Relaxed structures from a DFT study of B2H6 adsorbed on bare Mo(110)

They can include metastable forms and reference structures, such as a clean host or a free molecule. Learned potentials proposed many of the starting structures, and made any amorphous part.

A slab (B2H6Mo64), relaxed in r2SCAN+rVV10 with the first 32 atoms held:
72
Lattice="10.8912 0 0 -3.6304 10.2683 0 0 0 28" pbc="T T F"
Mo 0.908 1.284 5
Mo 3.63 1.284 5
Mo 6.353 1.284 5
Mo 9.076 1.284 5
Mo 0 3.851 5
Mo 2.723 3.851 5
Mo 5.446 3.851 5
Mo 8.168 3.851 5
Mo -0.908 6.418 5
Mo 1.815 6.418 5
Mo 4.538 6.418 5
Mo 7.261 6.418 5
Mo -1.815 8.985 5
Mo 0.908 8.985 5
Mo 3.63 8.985 5
Mo 6.353 8.985 5
Mo 0 0 7.223
Mo 2.723 0 7.223
Mo 5.446 0 7.223
Mo 8.168 0 7.223
Mo -0.908 2.567 7.223
Mo 1.815 2.567 7.223
Mo 4.538 2.567 7.223
Mo 7.261 2.567 7.223
Mo -1.815 5.134 7.223
Mo 0.908 5.134 7.223
Mo 3.63 5.134 7.223
Mo 6.353 5.134 7.223
Mo -2.723 7.701 7.223
Mo 0 7.701 7.223
Mo 2.723 7.701 7.223
Mo 5.446 7.701 7.223
Mo 0.896 1.274 9.441
Mo 6.353 1.28 9.443
Mo 8.165 3.848 9.439
Mo -0.913 6.419 9.441
Mo 4.539 6.438 9.435
Mo 0.909 8.983 9.447
Mo 3.603 1.294 9.472
Mo 9.068 1.288 9.452
Mo 0.021 3.834 9.472
Mo 2.733 3.844 9.45
Mo 5.445 3.858 9.46
Mo 1.817 6.417 9.466
Mo 7.256 6.418 9.46
Mo -1.808 8.977 9.46
Mo 3.63 8.984 9.452
Mo 6.355 8.989 9.462
Mo 8.165 0.003 11.586
Mo 4.63 2.528 11.619
Mo 7.274 2.566 11.596
Mo 9.944 2.59 11.577
Mo 3.596 5.137 11.628
Mo 6.361 5.138 11.568
Mo 9.07 5.14 11.587
Mo 0.847 5.188 11.567
Mo -2.718 7.705 11.588
Mo -0.007 7.702 11.6
Mo 2.718 7.701 11.595
Mo 5.432 7.696 11.582
Mo -0.885 10.25 11.575
Mo 1.832 10.253 11.592
Mo 7.243 10.255 11.56
Mo 1.821 2.562 11.861
H 0.804 3.168 13.297
H 2.005 1.454 13.376
B 3.365 3.511 13.367
H 4.456 2.843 13.507
H 3.568 4.763 13.533
B 1.846 2.647 13.995
H 2.998 3.325 14.568
H 1.423 2.429 15.09

A slab (B2H6Mo64), relaxed in r2SCAN+rVV10 with the first 32 atoms held:
72
Lattice="10.8912 0 0 -3.6304 10.2683 0 0 0 28" pbc="T T F"
Mo 0.908 1.284 5
Mo 3.63 1.284 5
Mo 6.353 1.284 5
Mo 9.076 1.284 5
Mo 0 3.851 5
Mo 2.723 3.851 5
Mo 5.446 3.851 5
Mo 8.168 3.851 5
Mo -0.908 6.418 5
Mo 1.815 6.418 5
Mo 4.538 6.418 5
Mo 7.261 6.418 5
Mo -1.815 8.985 5
Mo 0.908 8.985 5
Mo 3.63 8.985 5
Mo 6.353 8.985 5
Mo 0 0 7.223
Mo 2.723 0 7.223
Mo 5.446 0 7.223
Mo 8.168 0 7.223
Mo -0.908 2.567 7.223
Mo 1.815 2.567 7.223
Mo 4.538 2.567 7.223
Mo 7.261 2.567 7.223
Mo -1.815 5.134 7.223
Mo 0.908 5.134 7.223
Mo 3.63 5.134 7.223
Mo 6.353 5.134 7.223
Mo -2.723 7.701 7.223
Mo 0 7.701 7.223
Mo 2.723 7.701 7.223
Mo 5.446 7.701 7.223
Mo 0.933 1.317 9.418
Mo 8.163 3.855 9.443
Mo 4.521 6.384 9.423
Mo 6.357 8.98 9.441
Mo 3.639 1.275 9.464
Mo 6.365 1.277 9.465
Mo 9.079 1.288 9.462
Mo 5.449 3.843 9.457
Mo -0.005 3.851 9.455
Mo 2.732 3.853 9.459
Mo -0.922 6.423 9.46
Mo 1.814 6.42 9.455
Mo 7.255 6.411 9.455
Mo -1.817 8.989 9.47
Mo 0.91 8.987 9.451
Mo 3.642 8.981 9.463
Mo 1.82 2.544 11.589
Mo 4.532 2.558 11.593
Mo 7.269 2.565 11.596
Mo 9.961 2.593 11.587
Mo 0.902 5.137 11.581
Mo 3.629 5.116 11.569
Mo 6.371 5.132 11.588
Mo 9.073 5.139 11.593
Mo 0.02 7.694 11.594
Mo 2.719 7.708 11.584
Mo 5.449 7.694 11.566
Mo -0.863 10.239 11.609
Mo 7.271 10.229 11.602
Mo 1.833 10.257 11.604
Mo 8.149 0.051 11.701
Mo -2.656 7.698 11.702
H 0.363 1.663 12.65
B 5.998 9.2 13.281
H 5.519 7.993 13.413
H -2.733 7.986 13.641
B -3.102 9.209 13.592
H 5.084 10.025 13.615
H 6.658 9.12 14.403
H -2.459 9.853 14.374

A slab (B2H6Mo64), relaxed in r2SCAN+rVV10 with the first 32 atoms held:
72
Lattice="10.8912 0 0 -3.6304 10.2683 0 0 0 28" pbc="T T F"
Mo 0.908 1.284 5
Mo 3.63 1.284 5
Mo 6.353 1.284 5
Mo 9.076 1.284 5
Mo 0 3.851 5
Mo 2.723 3.851 5
Mo 5.446 3.851 5
Mo 8.168 3.851 5
Mo -0.908 6.418 5
Mo 1.815 6.418 5
Mo 4.538 6.418 5
Mo 7.261 6.418 5
Mo -1.815 8.985 5
Mo 0.908 8.985 5
Mo 3.63 8.985 5
Mo 6.353 8.985 5
Mo 0 0 7.223
Mo 2.723 0 7.223
Mo 5.446 0 7.223
Mo 8.168 0 7.223
Mo -0.908 2.567 7.223
Mo 1.815 2.567 7.223
Mo 4.538 2.567 7.223
Mo 7.261 2.567 7.223
Mo -1.815 5.134 7.223
Mo 0.908 5.134 7.223
Mo 3.63 5.134 7.223
Mo 6.353 5.134 7.223
Mo -2.723 7.701 7.223
Mo 0 7.701 7.223
Mo 2.723 7.701 7.223
Mo 5.446 7.701 7.223
Mo 9.082 1.28 9.45
Mo 2.709 3.84 9.437
Mo -0.907 6.419 9.449
Mo 0.905 8.988 9.449
Mo 0.908 1.282 9.46
Mo 3.626 1.281 9.454
Mo 6.357 1.285 9.451
Mo 0 3.851 9.454
Mo 5.436 3.853 9.462
Mo 8.171 3.851 9.453
Mo 1.816 6.415 9.456
Mo 4.544 6.42 9.451
Mo 7.264 6.424 9.457
Mo -1.813 8.985 9.46
Mo 3.633 8.987 9.456
Mo 6.356 8.993 9.451
Mo 2.72 0.01 11.584
Mo 8.163 0.007 11.588
Mo 1.825 2.58 11.586
Mo 4.534 2.569 11.595
Mo 7.28 2.565 11.595
Mo 9.981 2.566 11.586
Mo -1.808 5.131 11.583
Mo 0.906 5.147 11.587
Mo 3.613 5.183 11.646
Mo -2.712 7.678 11.583
Mo 0 7.707 11.59
Mo 2.689 7.741 11.582
Mo 5.442 7.705 11.622
Mo 1.83 10.266 11.586
Mo 7.256 10.267 11.587
Mo 6.346 5.155 11.652
H 6.013 3.442 12.711
B 4.9 6.022 13.328
H 3.747 5.509 13.537
H 4.898 7.272 13.884
H 5.638 5.499 14.347
B 5.455 6.656 14.924
H 6.551 7.106 15.031
H 4.663 6.627 15.812

A slab (B2H6Mo64), relaxed in r2SCAN+rVV10 with the first 32 atoms held:
72
Lattice="10.8912 0 0 -3.6304 10.2683 0 0 0 28" pbc="T T F"
Mo 0.908 1.284 5
Mo 3.63 1.284 5
Mo 6.353 1.284 5
Mo 9.076 1.284 5
Mo 0 3.851 5
Mo 2.723 3.851 5
Mo 5.446 3.851 5
Mo 8.168 3.851 5
Mo -0.908 6.418 5
Mo 1.815 6.418 5
Mo 4.538 6.418 5
Mo 7.261 6.418 5
Mo -1.815 8.985 5
Mo 0.908 8.985 5
Mo 3.63 8.985 5
Mo 6.353 8.985 5
Mo 0 0 7.223
Mo 2.723 0 7.223
Mo 5.446 0 7.223
Mo 8.168 0 7.223
Mo -0.908 2.567 7.223
Mo 1.815 2.567 7.223
Mo 4.538 2.567 7.223
Mo 7.261 2.567 7.223
Mo -1.815 5.134 7.223
Mo 0.908 5.134 7.223
Mo 3.63 5.134 7.223
Mo 6.353 5.134 7.223
Mo -2.723 7.701 7.223
Mo 0 7.701 7.223
Mo 2.723 7.701 7.223
Mo 5.446 7.701 7.223
Mo 0.901 1.267 9.438
Mo 6.351 1.286 9.449
Mo 8.167 3.849 9.45
Mo 4.547 6.432 9.438
Mo 0.903 8.985 9.445
Mo 3.629 9.001 9.442
Mo 3.629 1.282 9.457
Mo 9.077 1.285 9.456
Mo -0.003 3.848 9.466
Mo 2.72 3.852 9.453
Mo 5.439 3.856 9.462
Mo -0.905 6.411 9.46
Mo 1.824 6.411 9.46
Mo 7.262 6.414 9.456
Mo -1.815 8.981 9.454
Mo 6.351 8.982 9.458
Mo 0.004 0 11.581
Mo 5.432 0.005 11.593
Mo 1.809 2.527 11.601
Mo 4.561 2.529 11.589
Mo 7.258 2.562 11.588
Mo 9.972 2.585 11.59
Mo 6.349 5.122 11.583
Mo 9.076 5.129 11.591
Mo -0.024 7.698 11.583
Mo 2.709 7.748 11.57
Mo 5.45 7.685 11.579
Mo 8.16 7.702 11.589
Mo -0.907 10.26 11.591
Mo 4.534 10.265 11.575
Mo 0.895 5.106 11.665
Mo 3.608 5.11 11.687
H 2.303 6.196 12.631
B 2.484 4.002 13.332
H 3.644 4.527 13.522
H 2.465 2.847 14.023
H 1.705 4.65 14.282
B 1.917 3.585 14.986
H 0.845 3.095 15.143
H 2.701 3.756 15.866

A slab (B2H6Mo64), relaxed in r2SCAN+rVV10 with the first 32 atoms held:
72
Lattice="10.8912 0 0 -3.6304 10.2683 0 0 0 28" pbc="T T F"
Mo 0.908 1.284 5
Mo 3.63 1.284 5
Mo 6.353 1.284 5
Mo 9.076 1.284 5
Mo 0 3.851 5
Mo 2.723 3.851 5
Mo 5.446 3.851 5
Mo 8.168 3.851 5
Mo -0.908 6.418 5
Mo 1.815 6.418 5
Mo 4.538 6.418 5
Mo 7.261 6.418 5
Mo -1.815 8.985 5
Mo 0.908 8.985 5
Mo 3.63 8.985 5
Mo 6.353 8.985 5
Mo 0 0 7.223
Mo 2.723 0 7.223
Mo 5.446 0 7.223
Mo 8.168 0 7.223
Mo -0.908 2.567 7.223
Mo 1.815 2.567 7.223
Mo 4.538 2.567 7.223
Mo 7.261 2.567 7.223
Mo -1.815 5.134 7.223
Mo 0.908 5.134 7.223
Mo 3.63 5.134 7.223
Mo 6.353 5.134 7.223
Mo -2.723 7.701 7.223
Mo 0 7.701 7.223
Mo 2.723 7.701 7.223
Mo 5.446 7.701 7.223
Mo 0.882 1.255 9.42
Mo 2.72 3.843 9.447
Mo 8.168 3.85 9.449
Mo 4.565 6.445 9.418
Mo 0.911 8.98 9.443
Mo 3.621 1.284 9.473
Mo 6.339 1.294 9.464
Mo 9.07 1.288 9.453
Mo 0.003 3.843 9.47
Mo 5.447 3.854 9.457
Mo -0.897 6.41 9.461
Mo 1.82 6.41 9.46
Mo 7.268 6.415 9.454
Mo -1.808 8.981 9.465
Mo 3.624 8.987 9.455
Mo 6.344 8.982 9.451
Mo 3.649 5.151 11.549
Mo 8.174 0.001 11.588
Mo 10.867 0.024 11.582
Mo 7.251 2.575 11.596
Mo 9.952 2.591 11.583
Mo 6.361 5.119 11.59
Mo 9.07 5.144 11.602
Mo -2.714 7.694 11.585
Mo 0.016 7.691 11.6
Mo 2.708 7.712 11.58
Mo 5.461 7.718 11.561
Mo -0.882 10.223 11.593
Mo 1.813 10.261 11.594
Mo 4.571 2.511 11.715
Mo 1.86 2.602 11.655
Mo 0.845 5.142 11.702
H 1.37 0.907 12.587
B 2.414 4.208 13.285
H 3.376 5.093 13.385
H 1.324 4.776 13.618
B 3.022 2.568 13.66
H 4.299 2.606 13.653
H 2.762 3.676 14.429
H 2.644 1.777 14.472

A slab (B2H6Mo64), relaxed in r2SCAN+rVV10 with the first 32 atoms held:
72
Lattice="10.8912 0 0 -3.6304 10.2683 0 0 0 28" pbc="T T F"
Mo 0.908 1.284 5
Mo 3.63 1.284 5
Mo 6.353 1.284 5
Mo 9.076 1.284 5
Mo 0 3.851 5
Mo 2.723 3.851 5
Mo 5.446 3.851 5
Mo 8.168 3.851 5
Mo -0.908 6.418 5
Mo 1.815 6.418 5
Mo 4.538 6.418 5
Mo 7.261 6.418 5
Mo -1.815 8.985 5
Mo 0.908 8.985 5
Mo 3.63 8.985 5
Mo 6.353 8.985 5
Mo 0 0 7.223
Mo 2.723 0 7.223
Mo 5.446 0 7.223
Mo 8.168 0 7.223
Mo -0.908 2.567 7.223
Mo 1.815 2.567 7.223
Mo 4.538 2.567 7.223
Mo 7.261 2.567 7.223
Mo -1.815 5.134 7.223
Mo 0.908 5.134 7.223
Mo 3.63 5.134 7.223
Mo 6.353 5.134 7.223
Mo -2.723 7.701 7.223
Mo 0 7.701 7.223
Mo 2.723 7.701 7.223
Mo 5.446 7.701 7.223
Mo 3.634 1.279 9.443
Mo -0.025 3.822 9.42
Mo 1.813 6.411 9.447
Mo 7.261 6.417 9.449
Mo 3.658 9.012 9.418
Mo 0.915 1.28 9.465
Mo 6.347 1.286 9.455
Mo 9.067 1.281 9.452
Mo 2.713 3.85 9.473
Mo 5.432 3.861 9.464
Mo 8.162 3.855 9.453
Mo -0.905 6.41 9.469
Mo 4.54 6.421 9.457
Mo -1.805 8.977 9.461
Mo 0.912 8.977 9.461
Mo 6.36 8.982 9.454
Mo 2.742 7.718 11.549
Mo 5.431 0.01 11.58
Mo 8.184 0.016 11.561
Mo 1.84 2.521 11.593
Mo 4.536 2.56 11.594
Mo 7.266 2.568 11.588
Mo 9.959 2.592 11.583
Mo 6.343 5.141 11.596
Mo 9.044 5.157 11.583
Mo 5.453 7.686 11.59
Mo 8.163 7.71 11.602
Mo -3.622 10.261 11.585
Mo -0.892 10.258 11.6
Mo 3.662 5.078 11.716
Mo 0.953 5.17 11.654
Mo -0.062 7.709 11.703
H 0.464 3.475 12.588
B 1.508 6.774 13.286
H 2.47 7.659 13.386
H 0.418 7.344 13.619
B 2.114 5.134 13.661
H 3.392 5.169 13.655
H 1.855 6.242 14.43
H 1.734 4.342 14.472

A slab (B2H6Mo64), relaxed in rev-vdW-DF2 with the first 32 atoms held:
72
Lattice="10.9054 0 0 -3.6351 10.2817 0 0 0 28.0364" pbc="T T F"
Mo 0.909 1.286 5.007
Mo 3.635 1.286 5.007
Mo 6.361 1.286 5.007
Mo 9.088 1.286 5.007
Mo 0 3.856 5.007
Mo 2.727 3.856 5.007
Mo 5.453 3.856 5.007
Mo 8.179 3.856 5.007
Mo -0.909 6.426 5.007
Mo 1.817 6.426 5.007
Mo 4.544 6.426 5.007
Mo 7.27 6.426 5.007
Mo -1.817 8.997 5.007
Mo 0.909 8.997 5.007
Mo 3.635 8.997 5.007
Mo 6.361 8.997 5.007
Mo 0 0 7.232
Mo 2.727 0 7.232
Mo 5.453 0 7.232
Mo 8.179 0 7.232
Mo -0.909 2.57 7.232
Mo 1.817 2.57 7.232
Mo 4.544 2.57 7.232
Mo 7.27 2.57 7.232
Mo -1.817 5.141 7.232
Mo 0.909 5.141 7.232
Mo 3.635 5.141 7.232
Mo 6.361 5.141 7.232
Mo -2.727 7.711 7.232
Mo 0 7.711 7.232
Mo 2.727 7.711 7.232
Mo 5.453 7.711 7.232
Mo 0.933 1.318 9.428
Mo 4.527 6.392 9.432
Mo 3.642 1.277 9.473
Mo 6.373 1.279 9.474
Mo 9.09 1.288 9.473
Mo 5.456 3.849 9.468
Mo -0.006 3.856 9.466
Mo 2.735 3.857 9.467
Mo 8.174 3.861 9.454
Mo -0.923 6.432 9.47
Mo 1.817 6.428 9.466
Mo 7.266 6.422 9.467
Mo -1.822 9 9.481
Mo 0.911 8.999 9.461
Mo 3.649 8.992 9.475
Mo 6.366 8.991 9.45
Mo 1.825 2.545 11.602
Mo 4.539 2.561 11.604
Mo 7.278 2.569 11.611
Mo 9.971 2.598 11.599
Mo 0.904 5.142 11.593
Mo 3.632 5.123 11.583
Mo 6.378 5.138 11.601
Mo 9.084 5.146 11.61
Mo 0.019 7.706 11.609
Mo 2.721 7.715 11.595
Mo 5.459 7.701 11.575
Mo 7.275 10.238 11.615
Mo -0.864 10.256 11.618
Mo 1.835 10.27 11.618
Mo 8.152 0.056 11.709
Mo -2.653 7.705 11.718
H 0.36 1.658 12.668
B 5.992 9.216 13.299
H 5.495 8.012 13.43
B -3.125 9.218 13.613
H 5.083 10.053 13.632
H -2.746 7.992 13.66
H 6.652 9.125 14.431
H -2.475 9.877 14.387

A slab (B2H6Mo64), relaxed in vdW-DF2 with the first 32 atoms held:
72
Lattice="11.1831 0 0 -3.7277 10.5435 0 0 0 28.7504" pbc="T T F"
Mo 0.932 1.318 5.134
Mo 3.727 1.318 5.134
Mo 6.523 1.318 5.134
Mo 9.319 1.318 5.134
Mo 0 3.954 5.134
Mo 2.796 3.954 5.134
Mo 5.592 3.954 5.134
Mo 8.387 3.954 5.134
Mo -0.932 6.59 5.134
Mo 1.864 6.59 5.134
Mo 4.66 6.59 5.134
Mo 7.456 6.59 5.134
Mo -1.864 9.226 5.134
Mo 0.932 9.226 5.134
Mo 3.727 9.226 5.134
Mo 6.523 9.226 5.134
Mo 0 0 7.417
Mo 2.796 0 7.417
Mo 5.592 0 7.417
Mo 8.387 0 7.417
Mo -0.932 2.636 7.417
Mo 1.864 2.636 7.417
Mo 4.66 2.636 7.417
Mo 7.456 2.636 7.417
Mo -1.864 5.272 7.417
Mo 0.932 5.272 7.417
Mo 3.727 5.272 7.417
Mo 6.523 5.272 7.417
Mo -2.796 7.907 7.417
Mo 0 7.907 7.417
Mo 2.796 7.907 7.417
Mo 5.592 7.907 7.417
Mo 3.737 1.312 9.714
Mo 6.536 1.31 9.716
Mo 9.326 1.318 9.723
Mo 0.954 1.351 9.673
Mo -0.005 3.954 9.711
Mo 2.804 3.952 9.712
Mo 5.596 3.95 9.711
Mo 8.382 3.958 9.695
Mo -0.951 6.596 9.716
Mo 1.864 6.591 9.709
Mo 4.642 6.554 9.674
Mo 7.452 6.59 9.72
Mo -1.872 9.23 9.729
Mo 0.934 9.226 9.699
Mo 3.743 9.223 9.72
Mo 6.53 9.219 9.709
Mo 1.872 2.596 11.903
Mo 4.652 2.636 11.901
Mo 7.466 2.627 11.906
Mo 10.226 2.665 11.895
Mo 3.718 5.243 11.88
Mo 0.931 5.277 11.887
Mo 6.54 5.278 11.895
Mo 9.313 5.268 11.904
Mo 0.01 7.903 11.904
Mo 2.792 7.91 11.884
Mo 5.59 7.889 11.873
Mo -0.869 10.527 11.895
Mo 1.883 10.529 11.912
Mo 7.446 10.466 11.945
Mo 8.345 0.074 12.003
Mo -2.703 7.907 12.038
H 0.356 1.725 12.966
B 6.104 9.445 13.688
H 5.598 8.276 13.757
H -2.886 8.252 14.03
B -3.301 9.438 14.02
H 5.229 10.276 14
H -2.665 10.136 14.744
H 6.765 9.319 14.804

A slab (B2H6Mo64), relaxed in RPBE with the first 32 atoms held:
72
Lattice="10.9969 0 0 -3.6656 10.3679 0 0 0 28.2716" pbc="T T F"
Mo 0.917 1.297 5.049
Mo 3.665 1.297 5.049
Mo 6.415 1.297 5.049
Mo 9.164 1.297 5.049
Mo 0 3.888 5.049
Mo 2.749 3.888 5.049
Mo 5.499 3.888 5.049
Mo 8.247 3.888 5.049
Mo -0.917 6.48 5.049
Mo 1.833 6.48 5.049
Mo 4.582 6.48 5.049
Mo 7.331 6.48 5.049
Mo -1.833 9.072 5.049
Mo 0.917 9.072 5.049
Mo 3.665 9.072 5.049
Mo 6.415 9.072 5.049
Mo 0 0 7.293
Mo 2.749 0 7.293
Mo 5.499 0 7.293
Mo 8.247 0 7.293
Mo -0.917 2.592 7.293
Mo 1.833 2.592 7.293
Mo 4.582 2.592 7.293
Mo 7.331 2.592 7.293
Mo -1.833 5.184 7.293
Mo 0.917 5.184 7.293
Mo 3.665 5.184 7.293
Mo 6.415 5.184 7.293
Mo -2.749 7.776 7.293
Mo 0 7.776 7.293
Mo 2.749 7.776 7.293
Mo 5.499 7.776 7.293
Mo 0.941 1.33 9.511
Mo -0.006 3.889 9.548
Mo 2.758 3.89 9.55
Mo 8.243 3.892 9.537
Mo 4.564 6.445 9.514
Mo 1.83 6.482 9.548
Mo 0.918 9.074 9.543
Mo 6.42 9.068 9.535
Mo 3.675 1.288 9.555
Mo 6.429 1.288 9.559
Mo 9.17 1.299 9.557
Mo 5.503 3.88 9.55
Mo -0.934 6.487 9.556
Mo 7.325 6.475 9.551
Mo -1.838 9.078 9.566
Mo 3.679 9.066 9.556
Mo 1.837 2.565 11.695
Mo 4.577 2.583 11.696
Mo 7.34 2.587 11.705
Mo 10.057 2.617 11.696
Mo 0.91 5.187 11.686
Mo 3.662 5.165 11.674
Mo 6.433 5.181 11.694
Mo 9.16 5.189 11.703
Mo 0.015 7.771 11.704
Mo 2.742 7.781 11.688
Mo 5.504 7.768 11.67
Mo -0.87 10.342 11.709
Mo 7.335 10.32 11.727
Mo 1.852 10.356 11.711
Mo 8.225 0.052 11.807
Mo -2.68 7.776 11.823
H 0.36 1.678 12.761
B 6.027 9.284 13.407
H 5.529 8.077 13.531
B -3.177 9.285 13.739
H 5.114 10.116 13.749
H -2.795 8.058 13.783
H 6.678 9.179 14.543
H -2.546 9.932 14.54

A slab (Mo64), relaxed in RPBE with the first 32 atoms held:
64
Lattice="10.9969 0 0 -3.6656 10.3679 0 0 0 28.2716" pbc="T T F"
Mo 0.917 1.297 5.049
Mo 3.665 1.297 5.049
Mo 6.415 1.297 5.049
Mo 9.164 1.297 5.049
Mo 0 3.888 5.049
Mo 2.749 3.888 5.049
Mo 5.499 3.888 5.049
Mo 8.247 3.888 5.049
Mo -0.917 6.48 5.049
Mo 1.833 6.48 5.049
Mo 4.582 6.48 5.049
Mo 7.331 6.48 5.049
Mo -1.833 9.072 5.049
Mo 0.917 9.072 5.049
Mo 3.665 9.072 5.049
Mo 6.415 9.072 5.049
Mo 0 0 7.293
Mo 2.749 0 7.293
Mo 5.499 0 7.293
Mo 8.247 0 7.293
Mo -0.917 2.592 7.293
Mo 1.833 2.592 7.293
Mo 4.582 2.592 7.293
Mo 7.331 2.592 7.293
Mo -1.833 5.184 7.293
Mo 0.917 5.184 7.293
Mo 3.665 5.184 7.293
Mo 6.415 5.184 7.293
Mo -2.749 7.776 7.293
Mo 0 7.776 7.293
Mo 2.749 7.776 7.293
Mo 5.499 7.776 7.293
Mo 0.916 1.296 9.548
Mo 3.666 1.296 9.548
Mo 6.415 1.296 9.548
Mo 9.164 1.296 9.548
Mo 0 3.888 9.548
Mo 2.749 3.888 9.548
Mo 5.498 3.888 9.548
Mo 8.248 3.888 9.548
Mo -0.916 6.48 9.548
Mo 1.833 6.48 9.548
Mo 4.582 6.48 9.548
Mo 7.331 6.48 9.548
Mo -1.833 9.072 9.548
Mo 0.917 9.072 9.548
Mo 3.666 9.072 9.548
Mo 6.415 9.072 9.548
Mo 0 -0.001 11.693
Mo 2.749 -0.001 11.693
Mo 5.498 0 11.693
Mo 8.248 0 11.693
Mo -0.916 2.592 11.693
Mo 1.832 2.592 11.693
Mo 4.582 2.592 11.693
Mo 7.331 2.592 11.693
Mo -1.833 5.184 11.693
Mo 0.916 5.184 11.693
Mo 3.665 5.184 11.693
Mo 6.415 5.184 11.693
Mo -2.75 7.776 11.693
Mo 0 7.776 11.693
Mo 2.749 7.776 11.693
Mo 5.498 7.776 11.693
